Relaxed structures from a DFT study of a free-standing (11-20) film of 2 cation layers cut from α (corundum, R-3c) Al2O3; indexed on a 4.8 × 4.8 × 13.0 Å cell, bare

They can include metastable forms, forms that only their symmetry keeps from distorting, and reference structures, such as a clean host or a free molecule. Many lattices were held, and may come from another functional. Learned potentials proposed many of the starting structures, and made any amorphous part.

A film (8 Al and 12 O atoms), relaxed in r2SCAN+rVV10:
20
Lattice="5.1177 0 0 0.7097 6.946 0 0 0 18.1" pbc="T T F"
O 3.096 5.206 7.011
O 0.831 0.693 7.217
O 4.651 2.773 7.217
Al 4.291 1.065 7.887
Al 1.192 2.401 7.886
Al 4.352 4.427 7.901
Al 1.841 5.985 7.901
O 1.17 4.158 8.448
O 5.022 6.254 8.448
O 2.741 1.733 8.622
O 0.182 1.733 9.478
O 3.729 4.158 9.653
O 2.463 6.254 9.652
Al 1.732 1.065 10.214
Al 3.751 2.401 10.214
Al 1.793 4.427 10.199
Al 4.399 5.985 10.199
O 3.39 0.692 10.883
O 2.092 2.773 10.883
O 0.537 5.206 11.089

A film (8 Al and 12 O atoms), relaxed in r2SCAN+rVV10:
20
Lattice="5.1177 0 0 0.7097 6.946 0 0 0 20.3" pbc="T T F"
O 1.604 2.7 6.999
Al 0.329 2.142 8.006
Al 2.88 3.032 8.095
O 3.792 1.454 8.225
O 4.544 3.773 8.218
O 1.34 1.384 9.307
O 2.063 4.09 9.367
Al 5.47 4.64 9.425
Al 3.067 0.527 9.631
O 5.257 6.343 9.653
O 2.698 6.343 10.647
Al 0.509 0.527 10.669
O 4.623 4.09 10.933
Al 2.912 4.64 10.875
O 3.899 1.384 10.993
O 1.233 1.455 12.075
O 1.985 3.774 12.083
Al 0.321 3.033 12.205
Al 2.889 2.143 12.294
O 4.163 2.701 13.301
